Relaxed surfaces of HfMnSb2 (P-3m1)

Miller indices refer to the conventional cell with roughly a = 4.0 Å, c = 6.3 Å. A slab's termination, or an adsorbate's site, needn't be the most stable one. Unless it was free, the lattice is the bulk crystal's, which may come from another functional.

A (11-20) slab with O added as an adsorbate (5 Hf, 5 Mn, 1 O and 10 Sb atoms, net moment 21.2 μB), relaxed in r2SCAN with the first 12 atoms held:
21
Lattice="6.512 0 0 0 7.06 0 0 0 23.1522" pbc="T T F"
Sb 4.882 2.224 6.058
Sb 1.63 4.836 6.058
Mn 3.256 0 6.46
Hf 0 0 6.649
Hf 0 3.53 8.148
Mn 3.256 3.53 8.057
Sb 1.756 1.249 8.381
Sb 4.756 5.811 8.381
Hf 0 0 10.326
Mn 3.256 0 10.326
Sb 4.821 2.404 10.326
Sb 1.69 4.656 10.326
Sb 1.748 1.274 12.218
Mn 3.292 3.555 12.425
Hf 6.503 3.638 12.46
Sb 4.739 5.964 12.453
Hf 0.275 0.213 14.373
Sb 1.769 4.703 14.434
Mn 3.192 0.195 14.462
Sb 4.894 2.432 14.519
O 1.648 0.71 15.52

A (11-20) slab (5 Hf, 5 Mn and 10 Sb atoms, net moment 21.8 μB), relaxed in r2SCAN with the first 12 atoms held:
20
Lattice="6.512 0 0 0 7.06 0 0 0 23.1522" pbc="T T F"
Sb 4.882 2.224 6.058
Sb 1.63 4.836 6.058
Mn 3.256 0 6.46
Hf 0 0 6.649
Hf 0 3.53 8.148
Mn 3.256 3.53 8.057
Sb 1.756 1.249 8.381
Sb 4.756 5.811 8.381
Hf 0 0 10.326
Mn 3.256 0 10.326
Sb 4.821 2.404 10.326
Sb 1.69 4.656 10.326
Sb 1.753 1.251 12.271
Sb 4.755 5.818 12.273
Hf 6.509 3.535 12.502
Mn 3.25 3.537 12.603
Hf 6.509 0.007 14.01
Mn 3.252 0.005 14.194
Sb 4.882 2.232 14.596
Sb 1.621 4.841 14.596
